Relaxed surfaces of Rb2Ba2Te3 (I213)

Miller indices refer to the conventional cell with roughly a = 10.6 Å. A slab's termination, or an adsorbate's site, needn't be the most stable one. Unless it was free, the lattice is the bulk crystal's, which may come from another functional.

A (210) slab (32 Ba, 32 Rb and 48 Te atoms), relaxed in r2SCAN+rVV10:
112
Lattice="10.4938 0 0 0 23.4649 0 0 0 34.6262" pbc="T T F"
Rb 7.871 20.365 7.687
Ba 0.387 1.587 8.407
Te 0.318 21.732 8.712
Te 1.815 4.835 8.771
Rb 3.354 11.903 8.798
Te 8.807 17.03 8.874
Te 7.652 7.512 9.003
Te 7.695 1.529 9.322
Ba 4.572 2.833 9.257
Rb 3.575 21.048 9.564
Ba 4.551 6.828 9.651
Te 0.036 11.509 9.695
Ba 0.329 8.088 9.818
Rb 7.072 10.93 10.138
Rb 1.537 15.139 10.15
Ba 6.093 17.458 10.721
Rb 8.692 4.633 10.887
Te 5.102 14.161 10.997
Te 2.677 0.78 11.125
Ba 9.971 19.192 11.083
Te 6.805 21.033 11.29
Te 3.639 9.457 11.356
Rb 8.681 14.211 11.489
Te 2.734 18.118 11.681
Ba 9.739 23.09 11.694
Te 5.256 4.508 12.076
Ba 6.008 0.845 12.365
Rb 1.72 3.994 12.528
Rb 7.027 7.833 12.701
Ba 0.657 10.848 12.936
Te 10.492 7.224 13.226
Rb 3.504 21.069 13.462
Ba 4.49 12.062 13.596
Te 7.884 17.055 13.618
Te 1.474 14.134 13.749
Te 8.974 2.369 13.756
Te 7.82 11.044 13.964
Ba 4.488 16.068 14.04
Rb 3.463 7.124 14.189
Te 0.013 20.964 14.299
Ba 0.7 17.403 14.613
Rb 7.025 20.272 14.882
Rb 1.78 0.813 14.967
Ba 5.976 3.708 15.366
Te 5.252 0.172 15.672
Rb 8.698 14.055 15.688
Ba 9.772 5.049 15.879
Te 2.608 10.07 15.963
Te 6.783 7.023 16.169
Te 3.714 18.77 16.176
Te 2.625 4.025 16.309
Ba 9.77 9.103 16.317
Rb 8.742 0.016 16.519
Te 5.223 13.865 16.658
Ba 5.96 10.368 16.984
Rb 1.733 13.324 17.259
Rb 6.98 17.181 17.368
Ba 0.713 20.136 17.642
Te 10.469 16.639 17.969
Rb 3.495 7.024 18.108
Te 7.872 3.014 18.317
Ba 4.524 21.401 18.309
Te 8.961 11.734 18.45
Te 1.536 0.016 18.457
Ba 4.525 1.99 18.748
Te 7.855 20.435 18.663
Rb 3.451 16.449 18.938
Te 0.005 6.867 18.955
Ba 0.729 3.331 19.26
Rb 7.027 6.227 19.66
Rb 1.778 10.232 19.744
Ba 5.947 13.101 20.013
Te 5.26 9.54 20.327
Rb 8.71 23.381 20.437
Ba 9.734 14.437 20.586
Te 2.573 19.46 20.662
Te 3.727 4.671 20.871
Te 6.721 16.37 20.877
Te 2.637 13.449 21.008
Ba 9.737 18.442 21.03
Rb 8.751 9.436 21.164
Te 5.245 23.281 21.4
Ba 5.904 19.656 21.69
Rb 1.78 22.671 21.925
Rb 6.967 3.045 22.099
Ba 0.761 6.195 22.261
Te 0.009 2.532 22.55
Ba 4.492 7.414 22.932
Te 7.981 12.386 22.945
Rb 3.434 16.294 23.137
Te 1.558 9.471 23.336
Te 8.886 21.048 23.271
Te 7.924 6.259 23.501
Ba 4.725 11.312 23.544
Te 10.349 16.343 23.63
Rb 3.445 2.407 23.739
Ba 0.847 13.046 23.905
Rb 6.783 15.365 24.476
Rb 1.825 19.575 24.488
Ba 5.576 22.416 24.809
Te 5.283 18.995 24.931
Ba 9.798 0.212 24.975
Rb 8.822 9.456 25.062
Te 2.448 5.51 25.304
Ba 9.818 4.207 25.369
Te 2.405 22.992 25.623
Te 3.56 13.474 25.752
Rb 8.601 18.602 25.829
Te 7.061 2.204 25.855
Te 5.565 8.772 25.914
Ba 5.634 5.452 26.219
Rb 2.624 10.139 26.939

A (332) slab (20 Ba, 20 Rb and 30 Te atoms), relaxed in r2SCAN+rVV10 with the first 37 atoms held:
70
Lattice="14.8405 0 0 0 17.402 0 0 0 30.0332" pbc="T T F"
Ba 3.71 1.08 12.179
Rb 2.497 7.925 12.425
Ba 12.143 16.754 12.485
Te 1.855 4.152 12.697
Te 12.213 2.835 12.93
Ba 7.42 6.544 12.893
Te 12.985 13.25 12.884
Rb 7.42 15.288 13.134
Te 2.938 11.403 13.21
Rb 8.633 1.597 13.543
Te 0.773 17.073 13.489
Ba 6.407 10.426 13.603
Te 13.758 8.239 13.769
Rb 3.71 14.74 14.296
Ba 11.13 5.826 14.417
Ba 4.723 4.098 14.722
Rb 9.918 12.671 14.662
Te 9.275 8.898 14.934
Te 5.565 0.594 15.121
Ba 0 11.29 15.13
Te 4.793 7.581 15.167
Rb 0 2.632 15.371
Te 10.358 16.149 15.447
Te 8.193 4.417 15.726
Rb 1.213 6.343 15.781
Ba 13.828 15.172 15.841
Te 6.338 12.985 16.007
Rb 11.13 2.084 16.534
Ba 3.71 10.572 16.654
Rb 2.497 0.015 16.899
Ba 12.143 8.844 16.959
Te 1.855 13.644 17.171
Te 12.985 5.34 17.358
Te 12.213 12.327 17.404
Ba 7.42 16.036 17.368
Rb 7.42 7.378 17.609
Te 2.938 3.493 17.685
Rb 1.996 16.103 7.886
Te 2.997 1.848 8.814
Rb 8.579 8.992 9.172
Ba 6.249 0.626 9.342
Te 13.588 16.196 9.317
Rb 3.988 5.153 9.737
Ba 10.983 14.074 10.09
Rb 9.862 3.183 10.194
Ba 4.93 11.959 10.477
Te 4.517 15.367 10.543
Te 9.269 16.95 10.463
Te 5.489 8.533 10.588
Ba 0.115 1.598 10.752
Te 10.496 6.589 10.954
Te 8.318 12.107 11.103
Te 6.401 3.353 11.443
Rb 1.084 14.178 11.387
Ba 13.713 5.691 11.678
Rb 11.248 9.99 12.149
Te 0.681 9.177 17.746
Te 13.888 0.283 18.169
Ba 6.216 2.258 18.169
Rb 8.616 11.216 18.224
Ba 11.065 15.675 18.887
Rb 3.334 7.117 18.999
Ba 14.765 3.239 19.21
Te 9.159 1.069 19.262
Ba 5.047 13.444 19.275
Te 5.417 9.966 19.465
Te 4.815 16.873 19.513
Rb 0.076 12.013 19.675
Te 8.361 14.059 20.089
Rb 7.406 16.886 21.847
